Relaxed structures from a DFT study of Co at the Σ7 (321)[-111] symmetric tilt grain boundary in bcc W

They can include metastable forms and reference structures, such as a clean host or a free molecule. Learned potentials proposed many of the starting structures, and made any amorphous part.

A periodic cell (CoW149, net moment 2.1 μB), relaxed in r2SCAN with the first 20 atoms held:
150
Lattice="7.3185 6.8458 0 -6.4037 6.8458 0 0 0 25.9923" pbc="T T T"
W 0.449 1.199 0.609
W -3.21 8.045 0.609
W -0.466 8.045 0.609
W 2.279 8.045 0.609
W 5.023 8.045 0.609
W -3.27 3.723 1.105
W -0.526 3.723 1.105
W 2.218 3.723 1.105
W -1.441 10.569 1.105
W 1.303 10.569 1.105
W -4.956 8.118 24.26
W -2.211 8.118 24.26
W 0.534 8.118 24.26
W 3.278 8.118 24.26
W 6.022 8.118 24.26
W -4.142 5.716 25.335
W -1.397 5.716 25.335
W 1.347 5.716 25.335
W 4.092 5.716 25.335
W 0.432 12.562 25.335
W -4.158 6.09 2.154
W -1.413 6.09 2.155
W 1.331 6.09 2.154
W 4.076 6.09 2.155
W 0.416 12.936 2.155
W -1.404 1.737 3.019
W 1.34 1.737 3.019
W -2.319 8.583 3.019
W 0.425 8.583 3.019
W 3.17 8.583 3.019
W -2.333 4.15 3.78
W 3.156 4.15 3.78
W 0.412 4.15 3.78
W -0.503 10.995 3.78
W 2.241 10.996 3.78
W -5.996 6.599 4.675
W -3.252 6.599 4.676
W -0.508 6.599 4.676
W 2.236 6.599 4.676
W 4.981 6.599 4.675
W -0.505 2.21 5.523
W 2.238 2.209 5.522
W -1.42 9.055 5.522
W 1.324 9.056 5.522
W 4.068 9.055 5.522
W -4.164 4.642 6.34
W -1.421 4.642 6.342
W 1.323 4.642 6.339
W 4.069 4.643 6.338
W 0.411 11.488 6.338
W -5.073 7.101 7.204
W -2.33 7.101 7.202
W 0.412 7.102 7.203
W 3.159 7.102 7.201
W 5.905 7.103 7.201
W -2.328 2.698 8.084
W 0.418 2.699 8.085
W -3.242 9.543 8.079
W -0.497 9.542 8.08
W 2.247 9.542 8.083
W 4.983 5.122 8.849
W -3.251 5.122 8.861
W -0.508 5.121 8.86
W 2.234 5.123 8.852
W 1.324 11.965 8.855
W -0.486 0.76 9.736
W -4.143 7.606 9.742
W -1.405 7.607 9.744
W 1.341 7.605 9.737
W 4.086 7.605 9.738
W -1.382 3.153 10.717
W 1.369 3.15 10.715
W -2.291 10.004 10.701
W 0.458 9.991 10.717
W 3.198 9.994 10.723
W -5.12 5.587 11.261
W -2.378 5.596 11.27
W 0.37 5.583 11.274
W 3.117 5.593 11.252
W 5.859 5.582 11.255
W 0.454 1.122 12.337
W -0.459 7.98 12.344
W 5.039 7.967 12.342
W -3.213 8.012 12.364
W 2.289 7.955 12.351
W -4.11 5.646 13.603
W -1.363 5.639 13.61
W 1.391 5.584 13.609
W 4.126 5.593 13.599
W 0.462 12.464 13.594
W -0.398 3.133 14.105
W -1.329 9.943 14.126
W 1.426 9.962 14.107
W 4.19 9.958 14.105
Co 2.352 3.121 14.274
W 0.522 0.776 15.125
W 2.325 7.581 15.14
W 5.075 7.584 15.136
W -3.154 7.605 15.155
W -0.406 7.589 15.153
W -2.256 5.102 16.013
W 0.492 5.094 16.02
W 3.229 5.098 16.011
W 2.318 11.949 16.006
W -0.421 11.951 16.009
W -1.325 2.688 16.769
W 1.426 2.686 16.786
W -2.241 9.537 16.781
W 0.508 9.534 16.776
W 3.251 9.533 16.769
W -4.064 7.09 17.667
W -1.316 7.086 17.67
W 1.427 7.089 17.669
W 4.171 7.09 17.665
W 6.915 7.089 17.661
W -3.155 4.634 18.513
W -0.411 4.633 18.515
W 2.334 4.636 18.521
W -1.324 11.482 18.514
W 1.42 11.482 18.513
W 0.501 2.204 19.337
W -3.153 9.05 19.337
W -0.412 9.051 19.332
W 2.334 9.051 19.332
W 5.078 9.051 19.33
W -4.99 6.593 20.191
W -2.247 6.592 20.195
W 0.497 6.593 20.197
W 3.244 6.593 20.193
W 5.988 6.594 20.194
W -1.339 4.152 21.077
W 1.407 4.153 21.075
W 4.153 4.154 21.075
W 0.493 11 21.073
W 3.236 10.998 21.072
W -0.412 1.727 21.849
W 1.418 8.574 21.849
W 4.161 8.574 21.849
W -4.073 8.574 21.851
W -1.326 8.575 21.851
W -3.183 6.095 22.731
W -0.437 6.095 22.732
W 2.308 6.095 22.732
W 5.052 6.095 22.731
W 1.392 12.94 22.732
W -2.292 3.701 23.701
W 0.452 3.701 23.707
W 3.196 3.702 23.705
W -0.464 10.547 23.706
W 2.281 10.547 23.705

A slab (CoW149, net moment 1.8 μB), relaxed in r2SCAN with the first 20 atoms held:
150
Lattice="7.3185 6.8458 0 -6.4037 6.8458 0 0 0 37.47" pbc="T T F"
W -4.955 8.103 17.14
W -2.21 8.103 17.14
W 0.534 8.103 17.14
W 3.279 8.103 17.14
W 6.023 8.103 17.14
W -4.148 5.714 18.23
W -1.404 5.714 18.23
W 1.34 5.714 18.23
W 4.085 5.714 18.23
W 0.426 12.56 18.23
W 0.452 1.221 19.475
W -3.207 8.066 19.475
W -0.463 8.066 19.475
W 2.282 8.066 19.475
W 5.026 8.066 19.475
W -3.259 3.733 19.985
W -0.514 3.733 19.985
W 2.23 3.733 19.985
W -1.43 10.579 19.985
W 1.315 10.579 19.985
W -4.15 5.561 6.498
W -1.415 5.557 6.501
W 1.336 5.567 6.526
W 0.424 12.41 6.516
Co 4.107 5.562 6.616
W 4.103 10.011 7.249
W -0.47 3.166 7.256
W 2.294 3.194 7.271
W -1.368 10.025 7.258
W 1.354 10.015 7.257
W 5.104 7.582 7.938
W 0.518 0.734 7.967
W -3.144 7.586 7.955
W -0.409 7.583 7.964
W 2.36 7.554 7.98
W -2.241 5.13 8.86
W 0.498 5.136 8.857
W 3.235 5.131 8.885
W -0.427 11.98 8.853
W 2.333 11.976 8.857
W -1.316 2.683 9.688
W 1.428 2.678 9.69
W -2.226 9.534 9.69
W 0.518 9.53 9.689
W 3.262 9.524 9.688
W -4.056 7.087 10.534
W -1.315 7.09 10.532
W 1.427 7.089 10.535
W 4.177 7.081 10.528
W 6.918 7.086 10.532
W -3.169 4.635 11.416
W -0.426 4.634 11.416
W 2.32 4.635 11.41
W -1.335 11.479 11.418
W 1.405 11.481 11.411
W 0.496 2.195 12.236
W -3.163 9.038 12.235
W -0.42 9.038 12.238
W 2.325 9.039 12.235
W 5.068 9.035 12.234
W -4.998 6.59 13.083
W -2.255 6.59 13.083
W 0.49 6.588 13.083
W 3.235 6.59 13.081
W 5.98 6.59 13.084
W -1.339 4.149 13.96
W 1.405 4.147 13.963
W 4.148 4.149 13.959
W 0.492 10.995 13.962
W 3.235 10.994 13.958
W -0.415 1.723 14.734
W -4.074 8.569 14.735
W -1.33 8.57 14.734
W 1.415 8.57 14.735
W 4.159 8.571 14.734
W -3.181 6.086 15.613
W -0.437 6.085 15.612
W 2.308 6.087 15.613
W 5.052 6.086 15.613
W 1.394 12.931 15.613
W -2.299 3.698 16.596
W 0.447 3.697 16.596
W 3.191 3.698 16.598
W -0.469 10.543 16.597
W 2.276 10.544 16.599
W -4.14 6.104 21.024
W -1.396 6.104 21.024
W 1.349 6.104 21.025
W 4.093 6.104 21.024
W 0.434 12.95 21.024
W -1.389 1.75 21.888
W 1.355 1.75 21.888
W -2.304 8.596 21.888
W 0.44 8.596 21.888
W 3.184 8.596 21.888
W -2.315 4.165 22.655
W 0.43 4.165 22.655
W 3.174 4.165 22.656
W -0.485 11.011 22.655
W 2.259 11.011 22.655
W -5.978 6.611 23.547
W -3.234 6.611 23.547
W -0.49 6.611 23.547
W 2.255 6.611 23.547
W 4.999 6.611 23.547
W -0.49 2.22 24.382
W 2.254 2.22 24.382
W -1.405 9.065 24.382
W 1.339 9.065 24.382
W 4.084 9.065 24.382
W -4.147 4.65 25.21
W -1.403 4.65 25.21
W 1.341 4.65 25.21
W 4.086 4.65 25.21
W 0.427 11.496 25.21
W -5.064 7.1 26.06
W -2.319 7.1 26.06
W 0.425 7.1 26.06
W 3.169 7.1 26.06
W 5.914 7.1 26.06
W -2.296 2.71 26.93
W 0.449 2.71 26.93
W -3.211 9.556 26.93
W -0.466 9.555 26.93
W 2.278 9.556 26.93
W -3.209 5.145 27.772
W -0.465 5.145 27.772
W 2.28 5.145 27.772
W 5.024 5.145 27.772
W 1.365 11.99 27.772
W -0.48 0.751 28.61
W -4.139 7.597 28.61
W -1.395 7.597 28.61
W 1.35 7.597 28.61
W 4.094 7.597 28.61
W -1.376 3.199 29.504
W 1.368 3.199 29.504
W -2.291 10.045 29.504
W 0.453 10.045 29.504
W 3.198 10.045 29.504
W -5.117 5.627 30.211
W -2.373 5.627 30.211
W 0.371 5.627 30.211
W 3.116 5.627 30.211
W 5.86 5.627 30.211
W 0.348 1.18 30.966
W -3.311 8.025 30.966
W -0.567 8.025 30.966
W 2.177 8.025 30.966
W 4.922 8.025 30.966

A slab (CoW150, net moment 1.9 μB), relaxed in r2SCAN with the first 20 atoms held:
151
Lattice="7.3185 6.8458 0 -6.4037 6.8458 0 0 0 37.47" pbc="T T F"
W -4.955 8.103 17.14
W -2.21 8.103 17.14
W 0.534 8.103 17.14
W 3.279 8.103 17.14
W 6.023 8.103 17.14
W -4.148 5.714 18.23
W -1.404 5.714 18.23
W 1.34 5.714 18.23
W 4.085 5.714 18.23
W 0.426 12.56 18.23
W 0.452 1.221 19.475
W -3.207 8.066 19.475
W -0.463 8.066 19.475
W 2.282 8.066 19.475
W 5.026 8.066 19.475
W -3.259 3.733 19.985
W -0.514 3.733 19.985
W 2.23 3.733 19.985
W -1.43 10.579 19.985
W 1.315 10.579 19.985
Co -5.017 7.978 5.831
W -1.409 5.548 6.484
W 1.338 5.549 6.491
W -4.144 5.597 6.474
W 4.084 5.561 6.511
W 0.443 12.464 6.487
W -0.452 3.141 7.212
W 2.285 3.148 7.206
W -1.37 10.02 7.247
W 1.369 10.031 7.241
W 4.12 9.999 7.252
W -3.116 7.571 7.945
W 0.476 0.721 8.014
W -0.391 7.581 7.957
W 2.336 7.58 7.958
W 5.069 7.581 7.986
W -2.232 5.122 8.85
W 0.508 5.117 8.843
W 3.249 5.133 8.862
W -0.416 11.971 8.864
W 2.337 11.978 8.857
W -1.315 2.678 9.699
W 1.434 2.676 9.687
W -2.231 9.523 9.682
W 0.519 9.53 9.686
W 3.26 9.528 9.691
W -4.055 7.081 10.539
W -1.312 7.083 10.529
W 1.426 7.084 10.528
W 4.167 7.082 10.537
W 6.909 7.078 10.562
W -3.167 4.635 11.415
W -0.423 4.63 11.412
W 2.32 4.63 11.413
W -1.339 11.473 11.413
W 1.408 11.475 11.416
W 0.497 2.189 12.24
W -3.161 9.034 12.233
W -0.419 9.035 12.233
W 2.325 9.035 12.234
W 5.067 9.039 12.237
W -4.996 6.588 13.086
W -2.251 6.587 13.083
W 0.491 6.587 13.082
W 3.234 6.587 13.083
W 5.978 6.587 13.085
W -1.337 4.147 13.959
W 1.407 4.147 13.96
W 4.151 4.146 13.96
W 0.492 10.992 13.959
W 3.236 10.992 13.96
W -0.415 1.722 14.735
W -4.073 8.568 14.735
W -1.329 8.568 14.735
W 1.415 8.568 14.735
W 4.159 8.569 14.736
W -3.18 6.084 15.614
W -0.436 6.084 15.614
W 2.307 6.084 15.613
W 5.051 6.084 15.615
W 1.392 12.93 15.614
W -2.299 3.697 16.599
W 0.446 3.697 16.599
W 3.19 3.697 16.599
W -0.469 10.542 16.6
W 2.275 10.543 16.598
W -4.14 6.104 21.024
W -1.395 6.104 21.024
W 1.35 6.104 21.024
W 4.094 6.104 21.025
W 0.435 12.95 21.024
W -1.389 1.75 21.888
W 1.355 1.75 21.888
W -2.304 8.596 21.888
W 0.44 8.596 21.888
W 3.185 8.596 21.888
W -2.315 4.165 22.655
W 0.43 4.165 22.655
W 3.175 4.165 22.655
W -0.485 11.011 22.655
W 2.259 11.011 22.655
W -5.978 6.611 23.548
W -3.234 6.611 23.548
W -0.489 6.611 23.547
W 2.255 6.611 23.547
W 5 6.611 23.548
W -0.49 2.219 24.382
W 2.254 2.219 24.382
W -1.405 9.065 24.382
W 1.34 9.065 24.382
W 4.084 9.065 24.382
W -4.147 4.65 25.21
W -1.402 4.65 25.21
W 1.342 4.65 25.21
W 4.086 4.65 25.21
W 0.427 11.496 25.21
W -5.063 7.1 26.06
W -2.319 7.1 26.06
W 0.426 7.1 26.06
W 3.17 7.1 26.06
W 5.915 7.1 26.06
W -2.295 2.709 26.93
W 0.449 2.709 26.93
W -3.21 9.555 26.93
W -0.466 9.555 26.93
W 2.279 9.555 26.93
W -3.209 5.144 27.772
W -0.464 5.144 27.772
W 2.28 5.145 27.772
W 5.025 5.144 27.772
W 1.365 11.99 27.772
W -0.479 0.751 28.61
W -4.138 7.596 28.61
W -1.394 7.596 28.61
W 1.351 7.596 28.61
W 4.095 7.596 28.61
W -1.376 3.199 29.504
W 1.369 3.199 29.504
W -2.291 10.045 29.504
W 0.454 10.045 29.504
W 3.198 10.045 29.504
W -5.117 5.627 30.211
W -2.372 5.627 30.211
W 0.372 5.627 30.211
W 3.117 5.627 30.211
W 5.861 5.627 30.211
W 0.349 1.179 30.966
W -3.311 8.025 30.966
W -0.566 8.025 30.966
W 2.178 8.025 30.966
W 4.923 8.025 30.966

A slab (CoW149, net moment 1.7 μB), relaxed in r2SCAN with the first 20 atoms held:
150
Lattice="7.3185 6.8458 0 -6.4037 6.8458 0 0 0 37.47" pbc="T T F"
W -4.955 8.103 17.14
W -2.21 8.103 17.14
W 0.534 8.103 17.14
W 3.279 8.103 17.14
W 6.023 8.103 17.14
W -4.148 5.714 18.23
W -1.404 5.714 18.23
W 1.34 5.714 18.23
W 4.085 5.714 18.23
W 0.426 12.56 18.23
W 0.452 1.221 19.475
W -3.207 8.066 19.475
W -0.463 8.066 19.475
W 2.282 8.066 19.475
W 5.026 8.066 19.475
W -3.259 3.733 19.985
W -0.514 3.733 19.985
W 2.23 3.733 19.985
W -1.43 10.579 19.985
W 1.315 10.579 19.985
W -4.16 5.559 6.501
W -1.416 5.559 6.501
W 1.328 5.559 6.501
W 4.073 5.559 6.501
W 0.414 12.404 6.501
W -0.475 3.16 7.253
W 2.27 3.16 7.253
W -1.39 10.006 7.253
W 1.355 10.006 7.253
W 4.099 10.006 7.253
W 0.517 0.732 7.963
W -3.143 7.578 7.963
W -0.398 7.578 7.963
W 2.346 7.578 7.963
W 5.091 7.578 7.963
W -2.244 5.129 8.859
W 0.501 5.129 8.859
W 3.245 5.129 8.859
W -0.414 11.975 8.859
W 2.33 11.975 8.859
W -1.316 2.679 9.691
W 1.429 2.679 9.691
W -2.23 9.525 9.691
W 0.514 9.525 9.691
W 3.258 9.525 9.691
W -4.059 7.083 10.535
W -1.315 7.083 10.535
W 1.429 7.083 10.535
W 4.174 7.083 10.535
W 6.918 7.083 10.535
W -3.17 4.632 11.416
W -0.425 4.632 11.416
W 2.319 4.632 11.416
W -1.34 11.478 11.416
W 1.404 11.478 11.416
W 0.494 2.19 12.237
W -3.165 9.036 12.237
W -0.42 9.036 12.237
W 2.324 9.036 12.237
W 5.069 9.036 12.237
W -4.999 6.589 13.084
W -2.255 6.589 13.084
W 0.49 6.588 13.084
W 3.234 6.589 13.084
W 5.979 6.589 13.084
W -1.339 4.147 13.96
W 1.406 4.147 13.96
W 4.15 4.147 13.96
W 0.491 10.993 13.96
W 3.235 10.993 13.96
W -0.415 1.723 14.735
W -4.075 8.569 14.735
W -1.33 8.569 14.735
W 1.414 8.569 14.735
W 4.159 8.569 14.735
W -3.181 6.085 15.614
W -0.437 6.084 15.614
W 2.308 6.084 15.614
W 5.052 6.085 15.614
W 1.393 12.93 15.614
W -2.3 3.698 16.599
W 0.445 3.697 16.6
W 3.19 3.697 16.599
W -0.47 10.543 16.6
W 2.275 10.543 16.599
W -4.14 6.105 21.024
W -1.397 6.105 21.028
W 1.35 6.106 21.023
W 4.094 6.106 21.025
W 0.435 12.951 21.025
W -1.388 1.752 21.889
W 1.356 1.751 21.887
W -2.303 8.598 21.888
W 0.442 8.598 21.889
W 3.186 8.598 21.887
W -2.314 4.167 22.654
W 0.429 4.166 22.654
W 3.175 4.166 22.654
W -0.483 11.014 22.655
W 2.26 11.013 22.657
W -5.975 6.614 23.548
W -3.233 6.613 23.549
W -0.488 6.613 23.547
W 2.257 6.613 23.546
W 5.002 6.615 23.547
W -0.487 2.226 24.38
W 2.258 2.224 24.383
W -1.402 9.07 24.382
W 1.343 9.072 24.381
W 4.085 9.068 24.383
W -4.142 4.657 25.211
W -1.4 4.656 25.212
W 1.346 4.655 25.208
W 4.092 4.654 25.207
W 0.427 11.502 25.216
W -5.06 7.107 26.061
W -2.316 7.108 26.06
W 0.425 7.107 26.056
W 3.171 7.104 26.058
W 5.917 7.107 26.058
W -2.29 2.72 26.93
W 0.452 2.715 26.93
W -3.202 9.566 26.935
W -0.461 9.558 26.935
W 2.284 9.563 26.931
W -3.204 5.15 27.775
W 2.286 5.145 27.75
W -0.458 5.155 27.774
W 5.015 5.16 27.778
W 1.369 11.997 27.774
W -0.471 0.758 28.605
W -4.131 7.604 28.611
W -1.393 7.603 28.61
W 1.368 7.585 28.595
W 4.104 7.608 28.607
W -1.373 3.202 29.514
W 1.38 3.224 29.476
W 0.454 10.039 29.508
W 3.185 10.048 29.519
W -2.284 10.076 29.519
Co 3.148 5.656 30.079
W -5.118 5.637 30.213
W -2.361 5.633 30.209
W 5.855 5.637 30.196
W 0.398 5.653 30.196
W 2.183 7.995 30.93
W 0.354 1.191 30.952
W -3.292 8.033 30.962
W -0.562 8.038 30.959
W 4.927 8.012 30.952
